Relaxed structures: R3c LiTaO3(11-20) on R3c LiNbO3(11-20)

1 cell of LiTaO3(11-20) on 1 of LiNbO3(11-20), with [1-10-1] along [1-10-1]; the film is strained by +0.4% and +0.0% in the plane and −0.1% along its normal. The learned potential PET-MAD placed the film on the substrate, for up to three pairs of terminations. DFT then relaxed up to 6 Å on each side of the interface, with the rest of the substrate held and the rest of the film rigid, and the same atoms of each slab alone.

The interface (32 Li, 16 Nb, 96 O and 16 Ta atoms), relaxed in r2SCAN+rVV10:
160
Lattice="5.4703 0 0 0.6924 7.4553 0 0 0 53.76" pbc="T T F"
O 4.745 6.531 6.801
O 2.467 2.186 6.927
O 0.582 4.113 7.033
Li 2.831 0.301 7.543
Li 3.527 3.794 7.568
Nb 0.654 5.929 7.714
Nb 0.922 2.321 7.841
O 0.73 0.363 7.872
O 2.706 5.439 8.563
O 4.518 2.683 8.774
O 5.454 5.618 9.411
O 1.706 2.798 9.466
O 3.28 0.341 9.597
Nb 3.5 5.818 10.2
Nb 3.397 2.082 10.28
Li 5.73 3.826 10.36
Li 6.033 7.361 10.434
O 3.704 4.102 10.941
O 5.143 1.732 11.21
O 2.115 6.504 11.25
O 2.432 1.812 11.934
O 4.901 6.462 11.857
O 0.981 4.075 12.188
Li 2.739 0.002 12.851
Nb 0.548 2.104 12.851
Li 3.085 3.73 12.851
Nb 0.894 5.832 12.851
O 0.635 0.347 13.515
O 4.56 2.759 13.841
O 2.791 5.518 13.754
O 1.825 2.759 14.417
O 5.526 5.518 14.505
O 3.37 0.347 14.744
Li 0.004 0.002 15.407
Nb 3.283 2.104 15.407
Li 0.35 3.73 15.407
Nb 3.63 5.832 15.407
O 3.716 4.075 16.071
O 5.18 1.791 16.31
O 2.171 6.486 16.397
O 4.906 6.486 16.974
O 2.445 1.791 17.061
O 0.981 4.075 17.3
Li 2.739 0.002 17.964
Nb 0.548 2.104 17.964
Li 3.085 3.73 17.964
Nb 0.894 5.832 17.964
O 0.635 0.347 18.627
O 2.791 5.518 18.866
O 4.56 2.759 18.954
O 1.825 2.759 19.53
O 5.526 5.518 19.617
O 3.37 0.347 19.856
Li 0.004 0.002 20.52
Nb 3.283 2.104 20.52
Li 0.35 3.73 20.52
Nb 3.63 5.832 20.52
O 3.716 4.075 21.183
O 5.18 1.791 21.426
O 2.172 6.488 21.51
O 4.908 6.485 22.087
O 2.442 1.787 22.172
O 0.98 4.077 22.409
Nb 0.551 2.104 23.079
Li 3.08 3.732 23.08
Nb 0.897 5.83 23.076
Li 3.426 7.448 23.075
O 0.624 0.35 23.746
O 2.789 5.524 23.983
O 4.559 2.763 24.067
O 1.83 2.761 24.639
O 5.516 5.51 24.725
O 3.361 0.35 24.962
Li 5.462 0.013 25.637
Nb 3.294 2.099 25.627
Li 0.353 3.726 25.635
Nb 3.639 5.828 25.64
O 3.694 4.079 26.304
O 5.164 1.805 26.537
O 2.155 6.479 26.622
O 4.9 6.485 27.188
O 2.418 1.784 27.277
O 0.959 4.074 27.538
Li 2.761 0.013 28.186
Ta 0.576 2.144 28.185
Li 3.091 3.754 28.195
Ta 0.924 5.872 28.189
O 0.601 0.348 28.838
O 2.76 5.533 29.094
O 4.536 2.746 29.181
O 1.806 2.746 29.744
O 5.489 5.521 29.831
O 3.338 0.347 30.092
Li 0.02 0.035 30.741
Ta 3.319 2.142 30.741
Li 0.368 3.753 30.741
Ta 3.665 5.87 30.743
O 3.676 4.076 31.391
O 5.143 1.801 31.652
O 2.146 6.475 31.735
O 4.883 6.474 32.3
O 2.405 1.797 32.385
O 0.943 4.074 32.645
Li 2.751 0.032 33.296
Ta 0.587 2.151 33.296
Li 3.097 3.76 33.296
Ta 0.933 5.878 33.296
O 0.597 0.347 33.947
O 2.749 5.525 34.205
O 4.529 2.747 34.289
O 1.794 2.747 34.856
O 5.484 5.525 34.941
O 3.332 0.347 35.199
Li 0.015 0.032 35.85
Ta 3.322 2.151 35.85
Li 0.362 3.76 35.85
Ta 3.668 5.878 35.85
O 3.678 4.074 36.5
O 5.138 1.798 36.759
O 2.14 6.475 36.843
O 4.875 6.475 37.41
O 2.403 1.798 37.495
O 0.943 4.074 37.753
Li 2.751 0.032 38.404
Ta 0.587 2.151 38.404
Li 3.097 3.76 38.404
Ta 0.933 5.878 38.403
O 0.597 0.347 39.054
O 2.749 5.525 39.312
O 4.529 2.747 39.397
O 1.794 2.747 39.964
O 5.484 5.525 40.048
O 3.332 0.347 40.307
Li 0.015 0.032 40.958
Ta 3.322 2.151 40.957
Li 0.362 3.76 40.957
Ta 3.668 5.878 40.958
O 3.678 4.074 41.608
O 5.13 1.817 41.875
O 2.147 6.449 41.968
O 4.832 6.488 42.55
O 2.383 1.754 42.588
O 0.952 4.098 42.892
Li 3.026 3.86 43.438
Li 3.3 7.398 43.379
Ta 0.682 2.143 43.528
Ta 0.807 5.878 43.606
O 0.537 0.35 44.183
O 4.444 2.797 44.348
O 2.714 5.612 44.392
O 1.784 2.671 45.063
O 5.43 5.467 45.23
O 3.446 0.362 45.908
Ta 3.657 2.324 45.971
Ta 3.429 5.931 46.076
Li 0.147 0.314 46.306
Li 0.774 3.801 46.278
O 3.37 4.11 46.753
O 5.213 2.151 46.888
O 2.021 6.502 47.001

The strained slab of R3c LiTaO3(11-20) alone (16 Li, 48 O and 16 Ta atoms), relaxed in r2SCAN+rVV10:
80
Lattice="5.4703 0 0 0.6924 7.4553 0 0 0 33.6" pbc="T T F"
O 4.754 6.487 6.918
O 2.5 2.161 7.04
O 0.647 4.107 7.168
Li 2.899 0.32 7.598
Li 3.523 3.787 7.626
Ta 0.696 5.927 7.837
Ta 0.935 2.319 7.947
O 0.717 0.36 7.986
O 2.691 5.467 8.699
O 4.539 2.671 8.864
O 5.451 5.606 9.522
O 1.717 2.776 9.577
O 3.284 0.349 9.744
Ta 3.548 5.877 10.317
Ta 3.425 2.142 10.401
Li 5.778 3.855 10.475
Li 6.038 7.391 10.549
O 3.692 4.096 11.031
O 5.127 1.75 11.341
O 2.103 6.491 11.375
O 4.887 6.446 11.956
O 2.408 1.818 12.052
O 0.952 4.075 12.318
Li 2.76 0.033 12.969
Ta 0.596 2.151 12.969
Li 3.106 3.76 12.969
Ta 0.942 5.879 12.968
O 0.606 0.347 13.619
O 2.758 5.526 13.877
O 4.538 2.747 13.962
O 1.803 2.747 14.529
O 5.493 5.526 14.613
O 3.341 0.347 14.872
Li 0.024 0.033 15.522
Ta 3.331 2.151 15.522
Li 0.37 3.76 15.522
Ta 3.677 5.879 15.523
O 3.687 4.075 16.173
O 5.147 1.798 16.431
O 2.149 6.475 16.516
O 4.884 6.475 17.083
O 2.412 1.798 17.167
O 0.952 4.075 17.426
Li 2.76 0.033 18.076
Ta 0.596 2.151 18.076
Li 3.106 3.76 18.076
Ta 0.942 5.879 18.076
O 0.606 0.347 18.727
O 2.758 5.526 18.985
O 4.538 2.747 19.07
O 1.803 2.747 19.637
O 5.493 5.526 19.721
O 3.341 0.347 19.979
Li 0.024 0.033 20.63
Ta 3.331 2.151 20.63
Li 0.37 3.76 20.63
Ta 3.677 5.879 20.63
O 3.687 4.075 21.281
O 5.139 1.818 21.547
O 2.155 6.45 21.64
O 4.841 6.488 22.223
O 2.392 1.754 22.261
O 0.961 4.098 22.565
Li 3.035 3.86 23.111
Li 3.308 7.398 23.051
Ta 0.691 2.144 23.2
Ta 0.816 5.879 23.279
O 0.546 0.351 23.855
O 4.453 2.797 24.021
O 2.723 5.613 24.064
O 1.792 2.672 24.735
O 5.439 5.468 24.902
O 3.455 0.363 25.581
Ta 3.665 2.324 25.643
Ta 3.438 5.932 25.748
Li 0.156 0.315 25.979
Li 0.783 3.802 25.951
O 3.379 4.111 26.425
O 5.222 2.151 26.561
O 2.029 6.502 26.673

The strained slab of R3c LiTaO3(11-20) alone (16 Li, 48 O and 16 Ta atoms), relaxed in r2SCAN+rVV10:
80
Lattice="5.4703 0 0 0.6924 7.4553 0 0 0 34.56" pbc="T T F"
O 4.478 2.245 6.924
O 4.824 6.305 7.412
O 1.169 4.053 7.648
Ta 0.31 2.301 8.093
O 0.848 0.371 8.23
Ta 0.826 5.889 8.297
Li 3.514 7.348 8.318
Li 3.076 3.796 8.353
O 2.807 5.605 9.212
O 4.631 2.832 9.465
O 1.885 2.634 9.774
O 5.555 5.577 9.983
O 3.439 0.346 10.226
Li 0.43 3.679 10.842
Ta 3.297 2.146 10.881
Ta 3.645 5.882 10.877
Li 5.383 0.011 11.057
O 3.647 4.096 11.53
O 5.161 1.796 11.828
O 2.149 6.504 11.875
O 4.899 6.474 12.446
O 2.413 1.8 12.534
O 0.952 4.075 12.803
Li 2.759 0.033 13.454
Ta 0.595 2.152 13.454
Li 3.105 3.761 13.454
Ta 0.942 5.879 13.454
O 0.606 0.348 14.105
O 4.538 2.748 14.447
O 2.757 5.526 14.363
O 1.803 2.748 15.014
O 5.493 5.526 15.099
O 3.341 0.348 15.357
Li 0.024 0.033 16.008
Ta 3.33 2.152 16.008
Li 0.37 3.761 16.008
Ta 3.677 5.879 16.008
O 3.687 4.075 16.658
O 5.146 1.798 16.917
O 2.149 6.476 17.001
O 4.884 6.476 17.568
O 2.411 1.798 17.653
O 0.952 4.075 17.911
Li 2.759 0.033 18.562
Ta 0.595 2.152 18.562
Li 3.105 3.761 18.562
Ta 0.942 5.879 18.561
O 0.606 0.348 19.212
O 2.757 5.526 19.471
O 4.538 2.748 19.555
O 1.803 2.748 20.122
O 5.493 5.526 20.207
O 3.341 0.348 20.465
Li 0.024 0.033 21.116
Ta 3.33 2.152 21.115
Li 0.37 3.761 21.116
Ta 3.677 5.879 21.116
O 3.687 4.075 21.766
O 5.149 1.802 22.034
O 2.166 6.478 22.12
O 2.429 1.805 22.748
O 4.886 6.507 22.688
O 0.919 4.096 23.038
Li 2.637 0.009 23.504
Ta 0.56 2.149 23.683
Li 3.154 3.681 23.728
Ta 0.908 5.882 23.686
O 0.701 0.35 24.341
O 2.819 5.583 24.579
O 4.624 2.649 24.791
O 1.886 2.831 25.119
O 5.541 5.606 25.346
Li 5.803 3.806 26.187
Li 0.767 7.354 26.233
O 3.585 0.37 26.336
Ta 3.555 5.891 26.267
Ta 3.046 2.301 26.48
O 3.897 4.061 26.926
O 2.084 6.319 27.153
O 1.772 2.242 27.68

The interface (32 Li, 16 Nb, 96 O and 16 Ta atoms), relaxed in r2SCAN+rVV10:
160
Lattice="5.4703 0 0 0.6924 7.4553 0 0 0 53.76" pbc="T T F"
O 4.745 6.531 6.541
O 2.467 2.186 6.667
O 0.582 4.113 6.773
Li 2.831 0.301 7.283
Li 3.527 3.794 7.308
Nb 0.654 5.929 7.454
O 0.73 0.363 7.612
Nb 0.922 2.321 7.581
O 2.706 5.439 8.303
O 4.518 2.683 8.514
O 1.706 2.798 9.206
O 5.454 5.618 9.151
O 3.28 0.341 9.337
Nb 3.5 5.818 9.94
Nb 3.397 2.082 10.02
Li 5.73 3.826 10.1
Li 6.033 7.361 10.174
O 3.704 4.102 10.681
O 5.143 1.732 10.95
O 2.115 6.504 10.99
O 4.901 6.462 11.598
O 2.432 1.812 11.674
O 0.981 4.075 11.928
Li 2.739 0.002 12.591
Nb 0.548 2.104 12.591
Li 3.085 3.73 12.591
Nb 0.894 5.832 12.591
O 0.635 0.347 13.255
O 2.791 5.518 13.494
O 4.56 2.759 13.581
O 1.825 2.759 14.158
O 5.526 5.518 14.245
O 3.37 0.347 14.484
Li 0.004 0.002 15.147
Nb 3.283 2.104 15.147
Li 0.35 3.73 15.147
Nb 3.63 5.832 15.147
O 3.716 4.075 15.811
O 5.18 1.791 16.05
O 2.171 6.486 16.137
O 4.906 6.486 16.714
O 2.445 1.791 16.801
O 0.981 4.075 17.04
Li 2.739 0.002 17.704
Nb 0.548 2.104 17.704
Li 3.085 3.73 17.704
Nb 0.894 5.832 17.704
O 0.635 0.347 18.367
O 2.791 5.518 18.606
O 4.56 2.759 18.694
O 1.825 2.759 19.27
O 5.526 5.518 19.357
O 3.37 0.347 19.596
Li 0.004 0.002 20.26
Nb 3.283 2.104 20.26
Li 0.35 3.73 20.26
Nb 3.63 5.832 20.26
O 3.716 4.075 20.924
O 5.18 1.791 21.166
O 2.172 6.488 21.25
O 4.908 6.485 21.827
O 2.442 1.787 21.912
O 0.98 4.077 22.149
Nb 0.551 2.104 22.819
Li 3.081 3.732 22.82
Nb 0.897 5.83 22.817
Li 3.426 7.448 22.815
O 0.625 0.35 23.486
O 2.789 5.524 23.724
O 4.559 2.763 23.807
O 1.83 2.761 24.38
O 5.517 5.511 24.466
O 3.361 0.35 24.703
Li 5.462 0.013 25.377
Nb 3.294 2.1 25.367
Li 0.353 3.726 25.375
Nb 3.639 5.828 25.38
O 3.694 4.079 26.044
O 5.164 1.805 26.277
O 2.155 6.479 26.363
O 4.9 6.485 26.928
O 2.418 1.784 27.018
O 0.959 4.074 27.279
Li 2.76 0.012 27.927
Ta 0.576 2.144 27.925
Li 3.091 3.754 27.935
Ta 0.924 5.872 27.929
O 0.601 0.348 28.578
O 2.76 5.533 28.835
O 4.536 2.746 28.921
O 1.806 2.746 29.485
O 5.489 5.521 29.571
O 3.338 0.347 29.832
Li 0.019 0.034 30.481
Ta 3.319 2.141 30.481
Li 0.368 3.753 30.481
Ta 3.665 5.87 30.483
O 3.676 4.076 31.131
O 5.143 1.801 31.393
O 2.146 6.475 31.475
O 4.883 6.474 32.041
O 2.405 1.796 32.125
O 0.943 4.074 32.386
Li 2.751 0.032 33.036
Ta 0.587 2.151 33.036
Li 3.097 3.76 33.036
Ta 0.933 5.878 33.036
O 0.597 0.347 33.687
O 2.749 5.525 33.945
O 4.529 2.747 34.03
O 1.794 2.747 34.597
O 5.484 5.525 34.681
O 3.332 0.347 34.94
Li 0.015 0.032 35.59
Ta 3.322 2.151 35.59
Li 0.361 3.76 35.59
Ta 3.668 5.878 35.59
O 3.678 4.074 36.241
O 5.138 1.797 36.499
O 2.14 6.475 36.584
O 2.402 1.797 37.235
O 4.875 6.475 37.151
O 0.943 4.074 37.493
Li 2.751 0.032 38.144
Ta 0.587 2.151 38.144
Li 3.097 3.76 38.144
Ta 0.933 5.878 38.144
O 0.597 0.347 38.794
O 4.529 2.747 39.137
O 2.749 5.525 39.053
O 1.794 2.747 39.704
O 5.484 5.525 39.789
O 3.332 0.347 40.047
Li 0.015 0.032 40.698
Ta 3.322 2.151 40.698
Li 0.361 3.76 40.698
Ta 3.668 5.878 40.698
O 3.678 4.074 41.348
O 5.14 1.801 41.616
O 2.157 6.477 41.702
O 2.421 1.804 42.331
O 4.877 6.506 42.27
O 0.91 4.095 42.62
Li 2.628 0.008 43.087
Ta 0.551 2.148 43.266
Li 3.146 3.679 43.31
Ta 0.9 5.881 43.268
O 0.693 0.349 43.923
O 2.81 5.582 44.162
O 4.615 2.648 44.373
O 1.877 2.83 44.701
O 5.532 5.604 44.929
Li 5.794 3.805 45.769
Ta 3.546 5.89 45.849
Li 0.759 7.353 45.815
O 3.576 0.369 45.918
Ta 3.038 2.3 46.063
O 3.888 4.06 46.508
O 2.075 6.318 46.735
O 1.763 2.241 47.262
